Relaxed surfaces of AgNb2O6 (P21/c)

Miller indices refer to the conventional cell with roughly a = 5.1 Å, b = 14.8 Å, c = 5.8 Å, beta = 93.0°. A slab's termination, or an adsorbate's site, needn't be the most stable one. Unless it was free, the lattice is the bulk crystal's, which may come from another functional.

A (001) slab with H added as an adsorbate (8 Ag, 1 H, 16 Nb and 48 O atoms, net moment 1 μB), relaxed in r2SCAN with the first 21 atoms held:
73
Lattice="5.0988 0 0 0 14.8848 0 0 0 26.1239" pbc="T T F"
O 0.825 12.37 5.286
O 4.867 8.465 6.436
O 3.207 10.948 6.404
O 2.296 1.613 6.623
Nb 1.658 12.048 6.747
O 2.979 5.95 6.832
O 4.792 3.554 6.933
Ag 1.387 7.281 6.897
Nb 4.056 9.656 7.527
Nb 1.095 2.454 7.634
O 2.064 13.657 7.574
Ag 3.567 0.113 7.752
O 0.513 10.943 7.89
Nb 3.819 4.891 8.004
O 2.381 8.855 8.068
O 0.175 1.126 8.549
O 2.173 3.731 8.534
O 0.286 5.827 8.483
O 4.905 8.907 9.211
O 4.57 13.541 9.217
O 3.013 11.068 9.328
O 2.827 5.863 9.61
Nb 1.367 9.855 9.67
O 4.68 3.733 9.817
O 2.803 1.322 9.877
Ag 1.238 14.708 9.857
Nb 1.207 5 10.149
Nb 3.911 12.37 10.461
Ag 3.753 7.397 10.748
O 2.109 8.685 10.819
O 0.447 11.18 10.802
Nb 3.66 2.466 10.984
O 2.302 13.274 11.032
O 2.022 3.71 11.337
O 0.37 6.173 11.266
O 0.094 1.579 11.586
O 4.914 13.307 12.028
O 2.894 11.117 12.247
O 4.552 8.647 12.303
O 2.673 1.611 12.622
Nb 1.301 12.358 12.662
O 4.513 3.697 12.828
O 2.861 6.172 12.783
Ag 1.175 7.434 12.812
Nb 1.059 2.518 13.154
Nb 3.67 9.781 13.434
Ag 3.75 0.164 13.706
O 0.2 11.129 13.723
O 2.34 13.307 13.884
Nb 3.611 5.036 13.951
O 2.054 8.928 13.994
O 1.95 3.817 14.294
O 0.432 1.386 14.434
O 0.086 5.964 14.429
O 4.859 13.786 14.936
O 4.619 9.01 15.044
O 2.711 10.982 15.079
O 2.608 5.972 15.525
Nb 1.039 9.969 15.62
Nb 3.737 12.476 15.718
O 4.495 3.957 15.77
Ag 1.394 14.816 15.803
O 2.969 1.195 16.002
Nb 1.011 5.185 16.046
O 0.008 11.395 16.5
Ag 3.541 7.758 16.789
O 2.619 13.291 16.83
Nb 3.369 2.786 16.861
O 1.642 8.918 16.929
O 1.801 3.877 17.173
O 0.361 6.544 17.253
H 0.901 7.368 17.343
O 4.177 2.447 18.332

A (001) slab with H added as an adsorbate (8 Ag, 1 H, 16 Nb and 48 O atoms, net moment 1 μB), relaxed in r2SCAN with the first 21 atoms held:
73
Lattice="5.0988 0 0 0 14.8848 0 0 0 26.1239" pbc="T T F"
O 0.825 12.37 5.286
O 4.867 8.465 6.436
O 3.207 10.948 6.404
O 2.296 1.613 6.623
Nb 1.658 12.048 6.747
O 2.979 5.95 6.832
O 4.792 3.554 6.933
Ag 1.387 7.281 6.897
Nb 4.056 9.656 7.527
Nb 1.095 2.454 7.634
O 2.064 13.657 7.574
Ag 3.567 0.113 7.752
O 0.513 10.943 7.89
Nb 3.819 4.891 8.004
O 2.381 8.855 8.068
O 0.175 1.126 8.549
O 2.173 3.731 8.534
O 0.286 5.827 8.483
O 4.905 8.907 9.211
O 4.57 13.541 9.217
O 3.013 11.068 9.328
O 2.827 5.877 9.627
Nb 1.381 9.836 9.666
O 2.777 1.331 9.832
O 4.662 3.755 9.805
Ag 1.236 14.711 9.836
Nb 1.199 5.026 10.149
Nb 3.927 12.362 10.448
Ag 3.774 7.42 10.812
O 2.132 8.692 10.84
O 0.462 11.164 10.795
Nb 3.645 2.46 10.955
O 2.287 13.24 10.972
O 1.987 3.703 11.322
O 0.386 6.22 11.267
O 0.092 1.574 11.478
O 4.842 13.266 12.044
O 4.637 8.685 12.416
O 2.984 11.161 12.359
O 2.671 1.582 12.59
Nb 1.314 12.416 12.616
O 4.481 3.698 12.748
O 2.845 6.158 12.833
Ag 1.228 7.443 12.899
Nb 1.028 2.507 13.066
Nb 3.876 9.916 13.517
O 2.078 13.603 13.72
Ag 3.665 0.116 13.779
O 0.378 11.134 13.832
Nb 3.586 4.958 13.966
O 2.249 9.011 14.06
O 0.238 1.359 14.211
O 1.927 3.743 14.273
O 0.06 5.872 14.436
O 4.729 13.702 15.122
O 4.783 9.048 15.216
O 2.955 11.166 15.275
O 2.594 5.893 15.586
O 4.443 3.768 15.711
Nb 1.324 9.851 15.652
Ag 1.314 0.054 15.886
Nb 0.922 5.026 16.091
Nb 4.146 12.346 16.152
O 3.088 0.904 16.681
O 0.501 11.318 16.71
Ag 3.641 7.42 16.758
O 2.081 8.786 16.863
Nb 3.404 2.704 17.032
O 1.781 3.74 17.195
O 0.132 6.211 17.204
H 3.29 14.25 17.485
O 3.348 13.255 17.571
O 4.263 2.764 18.506

A (001) slab with H added as an adsorbate (8 Ag, 1 H, 16 Nb and 48 O atoms, net moment 0.8 μB), relaxed in r2SCAN with the first 21 atoms held:
73
Lattice="5.0988 0 0 0 14.8848 0 0 0 26.1239" pbc="T T F"
O 0.825 12.37 5.286
O 4.867 8.465 6.436
O 3.207 10.948 6.404
O 2.296 1.613 6.623
Nb 1.658 12.048 6.747
O 2.979 5.95 6.832
O 4.792 3.554 6.933
Ag 1.387 7.281 6.897
Nb 4.056 9.656 7.527
Nb 1.095 2.454 7.634
O 2.064 13.657 7.574
Ag 3.567 0.113 7.752
O 0.513 10.943 7.89
Nb 3.819 4.891 8.004
O 2.381 8.855 8.068
O 0.175 1.126 8.549
O 2.173 3.731 8.534
O 0.286 5.827 8.483
O 4.905 8.907 9.211
O 4.57 13.541 9.217
O 3.013 11.068 9.328
O 2.827 5.861 9.632
Nb 1.375 9.848 9.663
O 4.668 3.737 9.82
Ag 1.235 14.709 9.83
O 2.788 1.332 9.859
Nb 1.202 5.009 10.152
Nb 3.914 12.366 10.455
Ag 3.767 7.414 10.772
O 2.126 8.69 10.825
O 0.466 11.179 10.803
Nb 3.649 2.466 10.969
O 2.287 13.265 10.97
O 1.998 3.684 11.336
O 0.377 6.192 11.275
O 0.098 1.566 11.517
O 4.875 13.302 12.017
O 4.594 8.679 12.342
O 2.949 11.179 12.29
O 2.672 1.537 12.625
Nb 1.308 12.413 12.618
O 4.48 3.668 12.801
O 2.827 6.154 12.788
Ag 1.197 7.467 12.842
Nb 1.01 2.468 13.103
Nb 3.781 9.864 13.472
O 2.171 13.603 13.728
Ag 3.682 0.145 13.795
O 0.29 11.177 13.765
Nb 3.532 4.992 13.952
O 2.153 8.997 14
O 1.935 3.712 14.248
O 0.233 1.319 14.295
O 0.04 5.883 14.427
O 4.743 13.802 15.01
O 4.707 9.064 15.104
O 2.809 11.137 15.095
O 2.595 5.888 15.552
Nb 1.2 9.947 15.635
O 4.42 3.809 15.761
Nb 3.931 12.392 15.974
Ag 1.412 14.612 15.972
Nb 0.916 5.186 16.058
O 2.938 1.228 16.233
O 0.259 11.356 16.658
Nb 3.319 2.821 16.927
Ag 3.661 7.642 16.868
O 1.96 8.957 16.875
O 2.857 13.158 17.139
O 1.725 3.729 17.193
O 0.204 6.28 17.238
O 4.132 2.62 18.614
H 5.011 2.446 18.957

A (001) slab with H added as an adsorbate (8 Ag, 1 H, 16 Nb and 48 O atoms, net moment 1 μB), relaxed in r2SCAN with the first 21 atoms held:
73
Lattice="5.0988 0 0 0 14.8848 0 0 0 26.1239" pbc="T T F"
O 0.825 12.37 5.286
O 4.867 8.465 6.436
O 3.207 10.948 6.404
O 2.296 1.613 6.623
Nb 1.658 12.048 6.747
O 2.979 5.95 6.832
O 4.792 3.554 6.933
Ag 1.387 7.281 6.897
Nb 4.056 9.656 7.527
Nb 1.095 2.454 7.634
O 2.064 13.657 7.574
Ag 3.567 0.113 7.752
O 0.513 10.943 7.89
Nb 3.819 4.891 8.004
O 2.381 8.855 8.068
O 0.175 1.126 8.549
O 2.173 3.731 8.534
O 0.286 5.827 8.483
O 4.905 8.907 9.211
O 4.57 13.541 9.217
O 3.013 11.068 9.328
O 2.828 5.874 9.621
Nb 1.374 9.849 9.668
O 4.671 3.748 9.82
Ag 1.235 14.711 9.837
O 2.796 1.325 9.867
Nb 1.205 5.017 10.154
Nb 3.913 12.369 10.454
Ag 3.772 7.418 10.789
O 2.132 8.695 10.826
O 0.452 11.169 10.795
Nb 3.653 2.463 10.98
O 2.275 13.247 10.972
O 2.018 3.714 11.328
O 0.388 6.21 11.272
O 0.109 1.586 11.536
O 4.841 13.276 12.038
O 2.96 11.165 12.321
O 4.612 8.683 12.378
O 2.693 1.598 12.629
Nb 1.299 12.41 12.627
O 4.503 3.705 12.801
O 2.847 6.162 12.818
Ag 1.221 7.468 12.855
Nb 1.042 2.487 13.121
Nb 3.816 9.894 13.49
O 2.094 13.598 13.718
Ag 3.71 0.126 13.785
O 0.342 11.119 13.81
Nb 3.574 4.976 13.951
O 2.203 8.988 14.023
O 0.311 1.371 14.319
O 1.954 3.774 14.297
O 0.067 5.906 14.429
O 4.72 13.707 15.07
O 4.741 9.039 15.174
O 2.868 11.136 15.172
O 2.622 5.966 15.586
Nb 1.261 9.916 15.64
O 4.451 3.859 15.779
Ag 1.43 14.577 15.929
Nb 0.944 5.191 16.063
Nb 4.034 12.342 16.105
O 3.082 1.01 16.724
Ag 3.673 7.582 16.721
O 0.412 11.287 16.717
O 2.062 8.848 16.836
Nb 3.396 2.915 17.085
O 1.765 3.85 17.22
O 0.169 6.37 17.177
H 3.388 0.291 17.306
O 3.128 13.167 17.361
O 4.198 3.007 18.58

A (001) slab with H added as an adsorbate (8 Ag, 1 H, 16 Nb and 48 O atoms, net moment 0.9 μB), relaxed in r2SCAN with the first 21 atoms held:
73
Lattice="5.0988 0 0 0 14.8848 0 0 0 26.1239" pbc="T T F"
O 0.825 12.37 5.286
O 4.867 8.465 6.436
O 3.207 10.948 6.404
O 2.296 1.613 6.623
Nb 1.658 12.048 6.747
O 2.979 5.95 6.832
O 4.792 3.554 6.933
Ag 1.387 7.281 6.897
Nb 4.056 9.656 7.527
Nb 1.095 2.454 7.634
O 2.064 13.657 7.574
Ag 3.567 0.113 7.752
O 0.513 10.943 7.89
Nb 3.819 4.891 8.004
O 2.381 8.855 8.068
O 0.175 1.126 8.549
O 2.173 3.731 8.534
O 0.286 5.827 8.483
O 4.905 8.907 9.211
O 4.57 13.541 9.217
O 3.013 11.068 9.328
O 2.828 5.858 9.637
Nb 1.376 9.847 9.662
O 4.666 3.738 9.816
Ag 1.236 14.71 9.828
O 2.784 1.334 9.853
Nb 1.201 5.009 10.151
Nb 3.917 12.364 10.453
Ag 3.768 7.415 10.776
O 2.127 8.692 10.826
O 0.472 11.183 10.803
Nb 3.651 2.463 10.966
O 2.292 13.269 10.967
O 1.983 3.672 11.341
O 0.379 6.192 11.273
O 0.094 1.56 11.503
O 4.881 13.31 12.012
O 4.599 8.684 12.34
O 2.958 11.191 12.293
O 2.671 1.523 12.621
Nb 1.312 12.425 12.614
O 4.475 3.666 12.788
O 2.825 6.151 12.785
Ag 1.2 7.47 12.844
Nb 1.008 2.478 13.09
Nb 3.79 9.872 13.473
O 2.169 13.629 13.722
Ag 3.674 0.151 13.794
O 0.3 11.189 13.759
Nb 3.531 4.994 13.955
O 2.163 9.003 13.997
O 1.939 3.696 14.248
O 0.201 1.325 14.257
O 0.043 5.877 14.422
O 4.725 13.809 14.994
O 4.714 9.076 15.1
O 2.821 11.145 15.103
O 2.595 5.88 15.541
Nb 1.212 9.947 15.635
O 4.422 3.801 15.761
Nb 3.948 12.394 15.982
Ag 1.407 14.57 15.988
Nb 0.917 5.177 16.06
O 2.918 1.227 16.218
O 0.287 11.367 16.656
Nb 3.316 2.809 16.922
Ag 3.666 7.641 16.895
O 1.958 8.957 16.878
O 1.731 3.73 17.197
O 0.215 6.273 17.24
O 2.894 13.155 17.163
O 4.122 2.588 18.612
H 4.98 2.336 18.957

A (001) slab with H added as an adsorbate (8 Ag, 1 H, 16 Nb and 48 O atoms, net moment 0.8 μB), relaxed in r2SCAN with the first 21 atoms held:
73
Lattice="5.0988 0 0 0 14.8848 0 0 0 26.1239" pbc="T T F"
O 0.825 12.37 5.286
O 4.867 8.465 6.436
O 3.207 10.948 6.404
O 2.296 1.613 6.623
Nb 1.658 12.048 6.747
O 2.979 5.95 6.832
O 4.792 3.554 6.933
Ag 1.387 7.281 6.897
Nb 4.056 9.656 7.527
Nb 1.095 2.454 7.634
O 2.064 13.657 7.574
Ag 3.567 0.113 7.752
O 0.513 10.943 7.89
Nb 3.819 4.891 8.004
O 2.381 8.855 8.068
O 0.175 1.126 8.549
O 2.173 3.731 8.534
O 0.286 5.827 8.483
O 4.905 8.907 9.211
O 4.57 13.541 9.217
O 3.013 11.068 9.328
O 2.828 5.857 9.637
Nb 1.376 9.847 9.66
O 4.667 3.736 9.815
Ag 1.237 14.709 9.827
O 2.786 1.333 9.856
Nb 1.202 5.008 10.151
Nb 3.916 12.364 10.453
Ag 3.77 7.417 10.772
O 2.129 8.693 10.824
O 0.471 11.184 10.802
Nb 3.654 2.463 10.966
O 2.29 13.268 10.968
O 1.986 3.672 11.343
O 0.381 6.192 11.271
O 0.097 1.561 11.505
O 4.877 13.309 12.013
O 4.601 8.686 12.338
O 2.958 11.192 12.294
O 2.673 1.525 12.626
Nb 1.309 12.426 12.614
O 4.481 3.671 12.783
O 2.829 6.153 12.777
Ag 1.202 7.472 12.839
Nb 1.011 2.477 13.091
Nb 3.791 9.873 13.471
O 2.158 13.634 13.724
Ag 3.666 0.148 13.799
O 0.302 11.186 13.76
Nb 3.541 4.999 13.946
O 2.164 9.001 13.994
O 0.19 1.327 14.249
O 1.945 3.699 14.256
O 0.051 5.879 14.417
O 4.706 13.802 15
O 4.716 9.069 15.097
O 2.822 11.141 15.105
O 2.605 5.891 15.534
Nb 1.212 9.941 15.635
O 4.435 3.797 15.741
Nb 3.944 12.386 15.994
Ag 1.378 14.534 16.025
Nb 0.937 5.172 16.051
O 2.868 1.221 16.184
O 0.286 11.354 16.66
Nb 3.326 2.787 16.876
Ag 3.678 7.636 16.883
O 1.963 8.946 16.873
O 1.764 3.755 17.215
O 0.216 6.253 17.237
O 2.885 13.138 17.175
O 4.275 2.452 18.481
H 5.032 2.97 18.777

A (001) slab (8 Ag, 16 Nb and 48 O atoms), relaxed in r2SCAN with the first 21 atoms held:
72
Lattice="5.0988 0 0 0 14.8848 0 0 0 26.1239" pbc="T T F"
O 0.825 12.37 5.286
O 4.867 8.465 6.436
O 3.207 10.948 6.404
O 2.296 1.613 6.623
Nb 1.658 12.048 6.747
O 2.979 5.95 6.832
O 4.792 3.554 6.933
Ag 1.387 7.281 6.897
Nb 4.056 9.656 7.527
Nb 1.095 2.454 7.634
O 2.064 13.657 7.574
Ag 3.567 0.113 7.752
O 0.513 10.943 7.89
Nb 3.819 4.891 8.004
O 2.381 8.855 8.068
O 0.175 1.126 8.549
O 2.173 3.731 8.534
O 0.286 5.827 8.483
O 4.905 8.907 9.211
O 4.57 13.541 9.217
O 3.013 11.068 9.328
O 2.829 5.867 9.618
Nb 1.371 9.851 9.669
O 4.678 3.738 9.825
Ag 1.235 14.719 9.843
O 2.808 1.323 9.892
Nb 1.209 5.007 10.158
Nb 3.907 12.37 10.454
Ag 3.765 7.41 10.775
O 2.123 8.692 10.824
O 0.449 11.174 10.796
Nb 3.665 2.469 10.997
O 2.274 13.257 10.975
O 2.022 3.712 11.34
O 0.378 6.197 11.265
O 0.107 1.584 11.586
O 4.852 13.288 12.036
O 2.94 11.162 12.28
O 4.584 8.677 12.354
O 2.686 1.616 12.647
Nb 1.297 12.405 12.624
O 4.511 3.697 12.825
O 2.839 6.18 12.793
Ag 1.198 7.463 12.844
Nb 1.053 2.501 13.17
Nb 3.754 9.866 13.461
O 2.149 13.553 13.729
Ag 3.727 0.154 13.776
O 0.285 11.134 13.795
Nb 3.591 5.022 13.95
O 2.133 9.006 14.002
O 1.947 3.806 14.291
O 0.392 1.33 14.407
O 0.057 5.966 14.407
O 4.677 9.045 15.136
O 2.789 11.145 15.086
O 4.784 13.744 15.071
O 2.581 6.019 15.549
Nb 1.142 9.983 15.615
O 4.448 3.931 15.73
Ag 1.395 14.758 15.871
O 2.893 1.22 16.042
Nb 3.865 12.419 15.99
Nb 0.906 5.219 16.091
Ag 3.575 7.593 16.721
O 0.169 11.318 16.688
O 1.983 8.924 16.787
Nb 3.303 2.826 16.872
O 2.663 13.261 17
O 1.756 3.926 17.215
O 0.096 6.41 17.181
O 4.134 2.501 18.333
